Relaxed crystal structures

NiNb2O6 (Pbcn), relaxed in r2SCAN:
{"group": "Pbcn", "cell": {"a": 14.039, "b": 5.686, "c": 5.013}, "sites": [["Ni", "4c", 0, 0.1529, 0.25], ["Nb", "8d", 0.1584, 0.3171, 0.744], ["O", "8d", 0.0938, 0.3919, 0.419], ["O", "8d", 0.0781, 0.115, 0.912], ["O", "8d", 0.2559, 0.123, 0.5735]]}

Sr8CrNb15O48 (P1), relaxed in r2SCAN:
{"group": "P1", "cell": {"a": 9.549, "b": 9.561, "c": 10.97, "alpha": 90.25, "beta": 90.39, "gamma": 71.52}, "sites": [["Sr", "1a", 0.857, 0.393, 0.039], ["Sr", "1a", 0.3575, 0.8916, 0.0387], ["Sr", "1a", 0.1431, 0.6104, 0.9628], ["Sr", "1a", 0.6404, 0.1124, 0.9573], ["Sr", "1a", 0.1395, 0.1097, 0.5349], ["Sr", "1a", 0.6402, 0.6117, 0.5363], ["Sr", "1a", 0.857, 0.8979, 0.458], ["Sr", "1a", 0.3542, 0.3968, 0.4547], ["Cr", "1a", 0.4998, 0.5263, 0.1307], ["Nb", "1a", 0.9981, 0.0261, 0.143], ["Nb", "1a", 0.0048, 0.9813, 0.8541], ["Nb", "1a", 0.5074, 0.4769, 0.8529], ["Nb", "1a", 0.7703, 0.2468, 0.6355], ["Nb", "1a", 0.2676, 0.7479, 0.6414], ["Nb", "1a", 0.2329, 0.7548, 0.3496], ["Nb", "1a", 0.7179, 0.2667, 0.347], ["Nb", "1a", 0.2481, 0.2884, 0.1396], ["Nb", "1a", 0.7438, 0.7931, 0.1404], ["Nb", "1a", 0.7553, 0.7203, 0.8565], ["Nb", "1a", 0.2538, 0.2209, 0.8563], ["Nb", "1a", 0.0295, 0.4975, 0.6411], ["Nb", "1a", 0.5287, 0.9972, 0.6406], ["Nb", "1a", 0.9682, 0.509, 0.3552], ["Nb", "1a", 0.4673, 0.0093, 0.3559], ["O", "1a", 0.9072, 0.129, 0.9732], ["O", "1a", 0.4118, 0.6214, 0.9811], ["O", "1a", 0.0927, 0.8764, 0.0245], ["O", "1a", 0.5898, 0.3775, 0.0287], ["O", "1a", 0.8709, 0.1636, 0.4732], ["O", "1a", 0.3744, 0.6582, 0.4742], ["O", "1a", 0.1216, 0.8459, 0.525], ["O", "1a", 0.6187, 0.3488, 0.5194], ["O", "1a", 0.123, 0.3464, 0.9739], ["O", "1a", 0.6223, 0.8459, 0.975], ["O", "1a", 0.8727, 0.6581, 0.0274], ["O", "1a", 0.3767, 0.1585, 0.0229], ["O", "1a", 0.0906, 0.3765, 0.4731], ["O", "1a", 0.5926, 0.8774, 0.4732], ["O", "1a", 0.9049, 0.6296, 0.524], ["O", "1a", 0.4039, 0.1289, 0.5228], ["O", "1a", 0.8446, 0.2082, 0.2104], ["O", "1a", 0.3485, 0.6946, 0.2122], ["O", "1a", 0.1567, 0.796, 0.7884], ["O", "1a", 0.6561, 0.2976, 0.7863], ["O", "1a", 0.9534, 0.0953, 0.7099], ["O", "1a", 0.4546, 0.5966, 0.7133], ["O", "1a", 0.046, 0.9083, 0.2855], ["O", "1a", 0.5463, 0.4095, 0.271], ["O", "1a", 0.0465, 0.4073, 0.2105], ["O", "1a", 0.5443, 0.9026, 0.2108], ["O", "1a", 0.9535, 0.5985, 0.7877], ["O", "1a", 0.4526, 0.0995, 0.7856], ["O", "1a", 0.1507, 0.2977, 0.7111], ["O", "1a", 0.6522, 0.7978, 0.7122], ["O", "1a", 0.8407, 0.7084, 0.2851], ["O", "1a", 0.3454, 0.2071, 0.2869], ["O", "1a", 0.1463, 0.1093, 0.1456], ["O", "1a", 0.6272, 0.6054, 0.1441], ["O", "1a", 0.856, 0.8937, 0.8536], ["O", "1a", 0.3558, 0.3942, 0.8523], ["O", "1a", 0.8543, 0.397, 0.6444], ["O", "1a", 0.3569, 0.8952, 0.6446], ["O", "1a", 0.138, 0.6106, 0.3515], ["O", "1a", 0.639, 0.111, 0.3494], ["O", "1a", 0.3125, 0.4471, 0.1265], ["O", "1a", 0.8042, 0.9536, 0.1277], ["O", "1a", 0.6935, 0.5563, 0.8725], ["O", "1a", 0.1931, 0.0559, 0.8698], ["O", "1a", 0.1946, 0.5578, 0.628], ["O", "1a", 0.6929, 0.0597, 0.6276], ["O", "1a", 0.801, 0.4495, 0.3657], ["O", "1a", 0.3045, 0.9437, 0.3675]]}

Sr7LaMnNb15O48 (P1), relaxed in r2SCAN:
{"group": "P1", "cell": {"a": 9.475, "b": 9.477, "c": 11.028, "alpha": 90.12, "beta": 90.23, "gamma": 72.17}, "sites": [["Sr", "1a", 0.857, 0.393, 0.039], ["La", "1a", 0.3599, 0.8899, 0.04], ["Sr", "1a", 0.1483, 0.6045, 0.958], ["Sr", "1a", 0.6492, 0.1059, 0.9628], ["Sr", "1a", 0.1464, 0.1046, 0.5319], ["Sr", "1a", 0.6479, 0.6079, 0.5364], ["Sr", "1a", 0.8618, 0.8956, 0.4544], ["Sr", "1a", 0.3606, 0.3935, 0.4537], ["Mn", "1a", 0.4879, 0.5236, 0.1269], ["Nb", "1a", 0.9922, 0.0135, 0.1426], ["Nb", "1a", 0.0133, 0.9819, 0.8517], ["Nb", "1a", 0.5206, 0.4711, 0.853], ["Nb", "1a", 0.7752, 0.2399, 0.6304], ["Nb", "1a", 0.2731, 0.74, 0.6419], ["Nb", "1a", 0.2426, 0.7542, 0.351], ["Nb", "1a", 0.7219, 0.2712, 0.3433], ["Nb", "1a", 0.2501, 0.2795, 0.1399], ["Nb", "1a", 0.7422, 0.7657, 0.1401], ["Nb", "1a", 0.7612, 0.7221, 0.8528], ["Nb", "1a", 0.2615, 0.2225, 0.8537], ["Nb", "1a", 0.0325, 0.493, 0.6393], ["Nb", "1a", 0.5313, 0.9942, 0.6401], ["Nb", "1a", 0.9794, 0.5057, 0.3541], ["Nb", "1a", 0.4784, 0.0074, 0.3543], ["O", "1a", 0.9145, 0.1243, 0.9714], ["O", "1a", 0.4148, 0.6259, 0.9774], ["O", "1a", 0.1024, 0.8689, 0.0243], ["O", "1a", 0.5956, 0.3784, 0.0225], ["O", "1a", 0.8766, 0.1607, 0.4723], ["O", "1a", 0.3835, 0.6551, 0.472], ["O", "1a", 0.129, 0.8389, 0.5234], ["O", "1a", 0.6235, 0.3462, 0.5187], ["O", "1a", 0.1289, 0.3399, 0.9722], ["O", "1a", 0.6215, 0.8436, 0.9678], ["O", "1a", 0.8797, 0.656, 0.0215], ["O", "1a", 0.3826, 0.1492, 0.0244], ["O", "1a", 0.0981, 0.3718, 0.4718], ["O", "1a", 0.598, 0.8731, 0.4698], ["O", "1a", 0.9139, 0.6268, 0.5222], ["O", "1a", 0.4107, 0.1264, 0.5224], ["O", "1a", 0.8484, 0.2035, 0.2084], ["O", "1a", 0.3528, 0.701, 0.2078], ["O", "1a", 0.1627, 0.7917, 0.7868], ["O", "1a", 0.6611, 0.2926, 0.7833], ["O", "1a", 0.9632, 0.0926, 0.7087], ["O", "1a", 0.4603, 0.5931, 0.7137], ["O", "1a", 0.051, 0.9026, 0.2857], ["O", "1a", 0.554, 0.4102, 0.2708], ["O", "1a", 0.052, 0.4025, 0.2083], ["O", "1a", 0.5437, 0.9088, 0.2052], ["O", "1a", 0.9608, 0.596, 0.7837], ["O", "1a", 0.4608, 0.0956, 0.7851], ["O", "1a", 0.1567, 0.2909, 0.7106], ["O", "1a", 0.6593, 0.7944, 0.708], ["O", "1a", 0.8491, 0.7029, 0.2847], ["O", "1a", 0.3474, 0.2059, 0.286], ["O", "1a", 0.1515, 0.0992, 0.143], ["O", "1a", 0.6386, 0.6134, 0.1377], ["O", "1a", 0.8631, 0.8907, 0.8512], ["O", "1a", 0.3614, 0.3885, 0.852], ["O", "1a", 0.8617, 0.3932, 0.6426], ["O", "1a", 0.3638, 0.8913, 0.6435], ["O", "1a", 0.1487, 0.6044, 0.3493], ["O", "1a", 0.6418, 0.1103, 0.3496], ["O", "1a", 0.3217, 0.4408, 0.1229], ["O", "1a", 0.8106, 0.9396, 0.126], ["O", "1a", 0.7017, 0.5525, 0.8661], ["O", "1a", 0.2067, 0.0459, 0.8725], ["O", "1a", 0.2041, 0.5506, 0.6264], ["O", "1a", 0.7013, 0.0542, 0.6253], ["O", "1a", 0.8104, 0.4443, 0.368], ["O", "1a", 0.309, 0.9427, 0.3665]]}

Sr7LaFeNb15O48 (P1), relaxed in r2SCAN:
{"group": "P1", "cell": {"a": 9.514, "b": 9.506, "c": 11.02, "alpha": 90.1, "beta": 90.3, "gamma": 71.62}, "sites": [["Sr", "1a", 0.857, 0.393, 0.039], ["La", "1a", 0.3576, 0.8912, 0.0423], ["Sr", "1a", 0.1465, 0.6031, 0.9575], ["Sr", "1a", 0.6469, 0.1049, 0.9631], ["Sr", "1a", 0.1456, 0.1053, 0.5307], ["Sr", "1a", 0.6463, 0.6097, 0.5366], ["Sr", "1a", 0.8614, 0.8961, 0.4548], ["Sr", "1a", 0.3604, 0.3913, 0.4531], ["Fe", "1a", 0.4858, 0.5184, 0.1304], ["Nb", "1a", 0.9877, 0.0109, 0.1409], ["Nb", "1a", 0.0106, 0.9806, 0.851], ["Nb", "1a", 0.5163, 0.4726, 0.8536], ["Nb", "1a", 0.7736, 0.2433, 0.6336], ["Nb", "1a", 0.2729, 0.7417, 0.6407], ["Nb", "1a", 0.2405, 0.7508, 0.3507], ["Nb", "1a", 0.725, 0.268, 0.3453], ["Nb", "1a", 0.2438, 0.2763, 0.1399], ["Nb", "1a", 0.7424, 0.7632, 0.1407], ["Nb", "1a", 0.7602, 0.7206, 0.854], ["Nb", "1a", 0.2597, 0.2189, 0.854], ["Nb", "1a", 0.034, 0.4934, 0.6386], ["Nb", "1a", 0.5331, 0.9944, 0.6396], ["Nb", "1a", 0.9746, 0.5066, 0.3539], ["Nb", "1a", 0.4755, 0.0074, 0.3538], ["O", "1a", 0.913, 0.1248, 0.9698], ["O", "1a", 0.4145, 0.6237, 0.9802], ["O", "1a", 0.1024, 0.8682, 0.0224], ["O", "1a", 0.5935, 0.3774, 0.0278], ["O", "1a", 0.8755, 0.162, 0.4707], ["O", "1a", 0.3824, 0.6533, 0.4727], ["O", "1a", 0.1285, 0.8398, 0.5215], ["O", "1a", 0.623, 0.3477, 0.5202], ["O", "1a", 0.1249, 0.3383, 0.9695], ["O", "1a", 0.6213, 0.8446, 0.9684], ["O", "1a", 0.8815, 0.6582, 0.0196], ["O", "1a", 0.3802, 0.1477, 0.0233], ["O", "1a", 0.0962, 0.3726, 0.4718], ["O", "1a", 0.5994, 0.8743, 0.4698], ["O", "1a", 0.9121, 0.6277, 0.5225], ["O", "1a", 0.4087, 0.1256, 0.5221], ["O", "1a", 0.8481, 0.2055, 0.2093], ["O", "1a", 0.3553, 0.6967, 0.2078], ["O", "1a", 0.1618, 0.7914, 0.7854], ["O", "1a", 0.6619, 0.2936, 0.7859], ["O", "1a", 0.9618, 0.0922, 0.707], ["O", "1a", 0.4594, 0.5923, 0.7144], ["O", "1a", 0.0526, 0.9017, 0.2852], ["O", "1a", 0.5491, 0.4125, 0.2703], ["O", "1a", 0.045, 0.401, 0.2096], ["O", "1a", 0.5457, 0.9117, 0.2046], ["O", "1a", 0.9588, 0.5951, 0.7832], ["O", "1a", 0.4602, 0.0953, 0.7844], ["O", "1a", 0.1573, 0.2909, 0.7096], ["O", "1a", 0.6584, 0.7946, 0.7084], ["O", "1a", 0.8537, 0.7066, 0.2859], ["O", "1a", 0.3452, 0.2046, 0.2866], ["O", "1a", 0.1495, 0.0977, 0.1408], ["O", "1a", 0.6498, 0.6175, 0.1414], ["O", "1a", 0.8615, 0.8917, 0.8498], ["O", "1a", 0.3625, 0.3879, 0.8538], ["O", "1a", 0.8605, 0.3934, 0.6427], ["O", "1a", 0.3634, 0.8902, 0.6424], ["O", "1a", 0.1497, 0.6024, 0.3489], ["O", "1a", 0.6401, 0.1143, 0.3496], ["O", "1a", 0.3035, 0.4403, 0.1228], ["O", "1a", 0.8123, 0.9453, 0.125], ["O", "1a", 0.6984, 0.5538, 0.8691], ["O", "1a", 0.2062, 0.0445, 0.8708], ["O", "1a", 0.2029, 0.5514, 0.6264], ["O", "1a", 0.6994, 0.0567, 0.6249], ["O", "1a", 0.8056, 0.4483, 0.3683], ["O", "1a", 0.3117, 0.9389, 0.3652]]}

Ba7LaMnNb15O48 (P1), relaxed in r2SCAN:
{"group": "P1", "cell": {"a": 9.817, "b": 9.821, "c": 10.82, "alpha": 90.03, "beta": 90.53, "gamma": 73.01}, "sites": [["Ba", "1a", 0.857, 0.393, 0.039], ["La", "1a", 0.3625, 0.8846, 0.0459], ["Ba", "1a", 0.1387, 0.6124, 0.9774], ["Ba", "1a", 0.6398, 0.1141, 0.9859], ["Ba", "1a", 0.1362, 0.1122, 0.5252], ["Ba", "1a", 0.6412, 0.6135, 0.53], ["Ba", "1a", 0.8605, 0.8941, 0.4708], ["Ba", "1a", 0.3606, 0.3943, 0.4701], ["Mn", "1a", 0.4871, 0.5335, 0.1375], ["Nb", "1a", 0.9945, 0.0238, 0.1519], ["Nb", "1a", 0.0088, 0.9762, 0.8577], ["Nb", "1a", 0.5098, 0.4725, 0.8604], ["Nb", "1a", 0.7744, 0.2456, 0.6436], ["Nb", "1a", 0.2753, 0.746, 0.6518], ["Nb", "1a", 0.2314, 0.7559, 0.3555], ["Nb", "1a", 0.7141, 0.2691, 0.3495], ["Nb", "1a", 0.248, 0.2852, 0.1484], ["Nb", "1a", 0.7334, 0.7741, 0.1497], ["Nb", "1a", 0.7528, 0.7234, 0.8587], ["Nb", "1a", 0.2592, 0.2158, 0.8605], ["Nb", "1a", 0.0309, 0.4949, 0.6507], ["Nb", "1a", 0.5298, 0.9976, 0.6493], ["Nb", "1a", 0.9739, 0.5083, 0.3593], ["Nb", "1a", 0.4691, 0.0118, 0.3582], ["O", "1a", 0.9143, 0.1141, 0.9784], ["O", "1a", 0.4119, 0.6274, 0.9825], ["O", "1a", 0.1056, 0.883, 0.0351], ["O", "1a", 0.5894, 0.3962, 0.0319], ["O", "1a", 0.8599, 0.1646, 0.477], ["O", "1a", 0.3685, 0.6613, 0.4778], ["O", "1a", 0.1357, 0.84, 0.531], ["O", "1a", 0.6311, 0.3474, 0.5268], ["O", "1a", 0.1373, 0.3374, 0.9795], ["O", "1a", 0.6177, 0.8444, 0.9727], ["O", "1a", 0.8599, 0.6628, 0.0287], ["O", "1a", 0.3672, 0.1444, 0.0364], ["O", "1a", 0.0933, 0.3851, 0.4795], ["O", "1a", 0.5906, 0.888, 0.4749], ["O", "1a", 0.9125, 0.618, 0.529], ["O", "1a", 0.4074, 0.1189, 0.53], ["O", "1a", 0.8335, 0.1917, 0.2118], ["O", "1a", 0.3414, 0.7018, 0.2104], ["O", "1a", 0.1643, 0.8042, 0.7962], ["O", "1a", 0.6612, 0.3085, 0.7933], ["O", "1a", 0.9483, 0.0886, 0.7147], ["O", "1a", 0.4433, 0.589, 0.7178], ["O", "1a", 0.0562, 0.9121, 0.2963], ["O", "1a", 0.5613, 0.4219, 0.2818], ["O", "1a", 0.0624, 0.415, 0.2127], ["O", "1a", 0.5429, 0.9192, 0.206], ["O", "1a", 0.9432, 0.5916, 0.7932], ["O", "1a", 0.4483, 0.0933, 0.7946], ["O", "1a", 0.1586, 0.3016, 0.7187], ["O", "1a", 0.6634, 0.8093, 0.7107], ["O", "1a", 0.8348, 0.6933, 0.2948], ["O", "1a", 0.3335, 0.1997, 0.2972], ["O", "1a", 0.1288, 0.1207, 0.1579], ["O", "1a", 0.6184, 0.6311, 0.1479], ["O", "1a", 0.8745, 0.878, 0.8594], ["O", "1a", 0.3723, 0.3767, 0.8616], ["O", "1a", 0.8717, 0.3804, 0.6517], ["O", "1a", 0.3735, 0.8809, 0.6545], ["O", "1a", 0.1326, 0.6209, 0.3521], ["O", "1a", 0.6195, 0.1289, 0.351], ["O", "1a", 0.3327, 0.4291, 0.1378], ["O", "1a", 0.8166, 0.9251, 0.1432], ["O", "1a", 0.6817, 0.5704, 0.8614], ["O", "1a", 0.1952, 0.0553, 0.8743], ["O", "1a", 0.1839, 0.5676, 0.6453], ["O", "1a", 0.6819, 0.0728, 0.6415], ["O", "1a", 0.8265, 0.4273, 0.3614], ["O", "1a", 0.3178, 0.9336, 0.3625]]}

CuNb2O6 (P21/c), relaxed in r2SCAN:
{"group": "P2_1/c", "cell": {"a": 4.999, "b": 14.22, "c": 5.785, "beta": 92.35}, "sites": [["Cu", "4e", 0.2497, 0.0023, 0.1536], ["Nb", "4e", 0.7627, 0.1584, 0.2918], ["Nb", "4e", 0.7292, 0.8376, 0.3482], ["O", "4e", 0.4363, 0.0967, 0.3564], ["O", "4e", 0.0512, 0.9013, 0.432], ["O", "4e", 0.9269, 0.0773, 0.0933], ["O", "4e", 0.5556, 0.9211, 0.1601], ["O", "4e", 0.5988, 0.2551, 0.0868], ["O", "4e", 0.9021, 0.746, 0.1547]]}
